Relaxed structures: FeZnSn2O6

In FeZnSn2O6, every Fe atom was replaced by Cr, Co, Ni or Cu. Each began in the structure of FeZnSn2O6, and the atoms and the lattice relaxed within its symmetry.

FeZnSn2O6 (R3), spin-polarized, relaxed in PBEsol:
{"group": "R3", "cell": {"a": 5.322, "c": 14.058}, "sites": [["Fe", "3a", 0, 0, 0.2746], ["O", "9b", 0.0013, 0.3044, 0.8822], ["O", "9b", 0.0052, 0.7046, 0.3838], ["Sn", "3a", 0, 0, 0.4872], ["Sn", "3a", 0, 0, 0.7817], ["Zn", "3a", 0, 0, 0.9992]]}

CrZnSn2O6 (R3), spin-polarized, unstable to distortion according to a learned potential, relaxed in r2SCAN:
{"group": "R3", "cell": {"a": 5.332, "c": 14.096}, "sites": [["Cr", "3a", 0, 0, 0.7172], ["O", "9b", 0.0331, 0.3548, 0.7861], ["O", "9b", 0.0433, 0.6744, 0.285], ["Sn", "3a", 0, 0, 0.2191], ["Sn", "3a", 0, 0, 0.5087], ["Zn", "3a", 0, 0, 0.0012]]}

CrZnSn2O6 (R3), spin-polarized, unstable to distortion according to a learned potential, relaxed in HSE06:
{"group": "R3", "cell": {"a": 5.324, "c": 14.122}, "sites": [["Cr", "3a", 0, 0, 0.7165], ["O", "9b", 0.0305, 0.3521, 0.7865], ["O", "9b", 0.0455, 0.6757, 0.2851], ["Sn", "3a", 0, 0, 0.2186], ["Sn", "3a", 0, 0, 0.509], ["Zn", "3a", 0, 0, 0.0006]]}

CoZnSn2O6 (R3), spin-polarized, relaxed in r2SCAN:
{"group": "R3", "cell": {"a": 5.3, "c": 14.027}, "sites": [["Co", "3a", 0, 0, 0.2734], ["O", "9b", 0.0078, 0.7029, 0.3849], ["O", "9b", 0.034, 0.3616, 0.5484], ["Sn", "3a", 0, 0, 0.4858], ["Sn", "3a", 0, 0, 0.7832], ["Zn", "3a", 0, 0, 0.9984]]}

NiZnSn2O6 (R3), spin-polarized, relaxed in r2SCAN:
{"group": "R3", "cell": {"a": 5.277, "c": 13.978}, "sites": [["Ni", "3a", 0, 0, 0.2796], ["O", "9b", 0.0086, 0.7054, 0.3835], ["O", "9b", 0.0297, 0.3629, 0.5478], ["Sn", "3a", 0, 0, 0.487], ["Sn", "3a", 0, 0, 0.7827], ["Zn", "3a", 0, 0, 0.9974]]}

NiZnSn2O6 (R3), spin-polarized, relaxed in HSE06:
{"group": "R3", "cell": {"a": 5.27, "c": 14.033}, "sites": [["Ni", "3a", 0, 0, 0.7206], ["O", "9b", 0.0019, 0.3049, 0.1196], ["O", "9b", 0.0393, 0.677, 0.2825], ["Sn", "3a", 0, 0, 0.2166], ["Sn", "3a", 0, 0, 0.5137], ["Zn", "3a", 0, 0, 0.0022]]}

CuZnSn2O6 (R3), spin-polarized, unstable to distortion according to a learned potential, relaxed in PBEsol:
{"group": "R3", "cell": {"a": 5.3, "c": 13.969}, "sites": [["Cu", "3a", 0, 0, 0.724], ["O", "9b", 0.0014, 0.3032, 0.1179], ["O", "9b", 0.0373, 0.6735, 0.2829], ["Sn", "3a", 0, 0, 0.2175], ["Sn", "3a", 0, 0, 0.5134], ["Zn", "3a", 0, 0, 0.002]]}
